Relaxed surfaces of LiYGa4 (P-6m2)

Miller indices refer to the conventional cell with roughly a = 4.3 Å, c = 6.9 Å. A slab's termination, or an adsorbate's site, needn't be the most stable one. Unless it was free, the lattice is the bulk crystal's, which may come from another functional.

A (0001) slab with Ga4Li beyond the crystal's formula (8 Ga, 2 Li and 1 Y atoms), relaxed in r2SCAN:
11
Lattice="4.2967 0 0 -2.1483 3.721 0 0 0 26.0384" pbc="T T F"
Ga 2.148 1.24 7.915
Ga 0 2.481 8.133
Li 0 0 9.468
Ga 0 2.481 10.855
Ga 2.148 1.24 11.429
Y 0 0 13.019
Ga 2.148 1.24 14.609
Ga 0 2.481 15.184
Li 0 0 16.571
Ga 0 2.481 17.905
Ga 2.148 1.24 18.124

A (0001) slab with Ga4Li3 beyond the crystal's formula (8 Ga, 4 Li and 1 Y atoms), relaxed in r2SCAN:
13
Lattice="4.2967 0 0 -2.1483 3.721 0 0 0 29.1222" pbc="T T F"
Li 0 0 8.297
Ga 2.148 1.24 9.415
Ga 0 2.481 9.684
Li 0 0 11.133
Ga 0 2.481 12.474
Ga 2.148 1.24 12.941
Y 0 0 14.561
Ga 2.148 1.24 16.181
Ga 0 2.481 16.648
Li 0 0 17.989
Ga 0 2.481 19.438
Ga 2.148 1.24 19.708
Li 0 0 20.825

A (0001) slab with Li beyond the crystal's formula (8 Ga, 3 Li and 2 Y atoms), relaxed in r2SCAN:
13
Lattice="4.2967 0 0 -2.1483 3.721 0 0 0 29.1222" pbc="T T F"
Li 0 0 7.719
Ga 0 2.481 9.013
Ga 2.148 1.24 9.246
Y 0 0 11.129
Ga 2.148 1.24 12.701
Ga 0 2.481 13.225
Li 0 0 14.561
Ga 0 2.481 15.897
Ga 2.148 1.24 16.421
Y 0 0 17.993
Ga 2.148 1.24 19.876
Ga 0 2.481 20.109
Li 0 0 21.404

A (0001) slab with Ga4Y beyond the crystal's formula (8 Ga, 1 Li and 2 Y atoms), relaxed in r2SCAN:
11
Lattice="4.2967 0 0 -2.1483 3.721 0 0 0 26.5081" pbc="T T F"
Ga 0 2.481 7.96
Ga 2.148 1.24 8.073
Y 0 0 9.773
Ga 2.148 1.24 11.367
Ga 0 2.481 11.934
Li 0 0 13.254
Ga 0 2.481 14.575
Ga 2.148 1.24 15.141
Y 0 0 16.735
Ga 2.148 1.24 18.435
Ga 0 2.481 18.548

A (0001) slab (16 Ga, 4 Li and 4 Y atoms), relaxed in r2SCAN:
24
Lattice="4.2967 0 0 0 7.4421 0 0 0 29.1222" pbc="T T F"
Li 0 7.42 7.77
Ga 2.148 1.225 9.197
Ga 0 2.467 9.204
Ga 2.148 6.202 9.159
Ga 0 4.978 9.307
Y 2.148 3.671 11.039
Y 0 0.057 11.163
Ga 0 4.977 12.602
Ga 2.148 1.238 12.878
Ga 0 2.521 13.214
Ga 2.148 6.172 13.247
Li 2.148 3.743 14.561
Li 0 7.425 14.561
Ga 0 2.521 15.909
Ga 2.148 6.172 15.876
Ga 2.148 1.238 16.244
Ga 0 4.977 16.52
Y 0 0.057 17.959
Y 2.148 3.671 18.083
Ga 0 4.978 19.815
Ga 2.148 1.225 19.925
Ga 0 2.467 19.918
Ga 2.148 6.202 19.964
Li 0 7.42 21.352
